Relaxed structures: Fddd TiGe2(001) on P-6m2 WC(11-20)

2 cells of TiGe2(001) on 3 of WC(11-20), with [100] along [1-100]; the film is strained by +0.3% and −1.1% in the plane and +0.3% along its normal. The learned potential PET-MAD placed the film on the substrate, for up to three pairs of terminations. DFT then relaxed up to 6 Å on each side of the interface, with the rest of the substrate held and the rest of the film rigid, and the same atoms of each slab alone.

The interface (24 C, 24 Ge, 12 Ti and 24 W atoms), relaxed in r2SCAN+rVV10:
84
Lattice="0 5.0315 0 -8.4986 0 0 0 0 38.4" pbc="T T F"
C -7.081 0.961 7.705
C -4.248 0.961 7.705
C -1.415 0.961 7.705
W -5.666 2.423 7.673
W -2.833 2.423 7.673
W 0 2.423 7.673
W -5.665 0.006 8.97
W -2.832 0.006 8.97
W 0.001 0.006 8.97
C -7.083 3.365 9.001
C -4.25 3.365 9.001
C -1.417 3.365 9.001
C -7.084 0.836 10.471
C -4.251 0.836 10.471
C -1.418 0.836 10.471
W -5.666 2.526 10.471
W -2.833 2.526 10.471
W 0 2.526 10.471
W -8.498 0 11.915
W -5.665 0 11.915
W -2.832 0 11.915
C -7.084 3.351 11.92
C -4.252 3.351 11.92
C -1.419 3.351 11.92
C -7.084 0.837 13.364
C -4.248 0.835 13.363
C -1.413 0.837 13.364
W -5.665 2.512 13.373
W -2.833 2.512 13.373
W 0.001 2.511 13.374
C -7.08 3.344 14.83
C -4.247 3.346 14.829
C -1.416 3.343 14.831
W -8.497 5.025 14.816
W -5.667 5.026 14.803
W -2.828 5.023 14.804
C -7.095 0.831 16.276
C -4.244 0.844 16.262
C -1.401 0.826 16.276
W -8.495 2.49 16.309
W -5.668 2.504 16.278
W -2.827 2.502 16.284
W -5.663 5.023 17.645
W -2.829 4.995 17.648
C -7.102 3.329 17.724
C -1.373 3.321 17.733
C -4.268 3.471 17.679
W -8.495 4.963 17.706
Ge -2.758 2.397 19.039
Ge -5.696 2.384 19.097
Ti -8.458 2.631 19.425
Ge -1.435 0.226 19.845
Ti -4.257 4.591 19.908
Ge -7.044 5.008 19.873
Ge -4.87 1.209 21.921
Ge -7.751 1.3 21.882
Ti -6.295 3.622 21.925
Ge -0.698 3.678 21.859
Ti -2.107 1.27 22.021
Ge -3.492 3.607 22.078
Ti -8.442 4.952 24.093
Ge -5.621 4.978 24.091
Ti -4.192 2.401 24.218
Ge -1.326 2.424 24.189
Ge -6.997 2.467 24.166
Ge -2.768 4.938 24.16
Ti -6.306 1.17 26.338
Ti -2.057 3.685 26.338
Ge -3.505 1.167 26.352
Ge -0.611 1.175 26.352
Ge -7.754 3.683 26.352
Ge -4.86 3.69 26.352
Ti -8.437 2.432 28.541
Ge -5.641 2.41 28.497
Ge -2.729 2.451 28.497
Ti -4.187 4.947 28.541
Ge -1.392 4.926 28.497
Ge -6.979 4.967 28.497
Ti -2.061 1.171 30.579
Ti -6.31 3.687 30.579
Ge -7.665 1.053 30.733
Ge -4.976 1.288 30.744
Ge -3.416 3.569 30.733
Ge -0.727 3.803 30.744

The strained slab of Fddd TiGe2(001) alone (24 Ge and 12 Ti atoms), relaxed in r2SCAN+rVV10:
36
Lattice="0 5.0315 0 -8.4986 0 0 0 0 25.6" pbc="T T F"
Ge -5.678 2.502 7.186
Ge -2.907 2.489 7.229
Ge -6.883 4.692 7.199
Ge -1.151 4.661 7.235
Ti -8.419 2.257 7.446
Ti -4.125 4.905 7.444
Ge -7.675 0.988 9.501
Ge -4.877 1.143 9.495
Ti -2.026 1.063 9.457
Ge -3.438 3.573 9.528
Ge -0.616 3.586 9.531
Ti -6.278 3.581 9.61
Ge -6.994 2.314 11.739
Ti -4.17 2.333 11.735
Ge -1.33 2.296 11.718
Ti -8.382 4.827 11.736
Ge -5.557 4.849 11.736
Ge -2.724 4.863 11.718
Ti -6.275 1.064 13.904
Ge -3.474 1.062 13.919
Ge -0.58 1.069 13.919
Ge -7.723 3.577 13.919
Ge -4.829 3.585 13.919
Ti -2.025 3.58 13.904
Ti -8.405 2.326 16.108
Ge -5.61 2.304 16.064
Ge -2.698 2.345 16.064
Ti -4.156 4.841 16.108
Ge -1.361 4.82 16.064
Ge -6.947 4.861 16.064
Ti -2.03 1.065 18.146
Ti -6.279 3.581 18.146
Ge -7.634 0.947 18.3
Ge -4.945 1.182 18.31
Ge -3.385 3.463 18.3
Ge -0.696 3.697 18.31
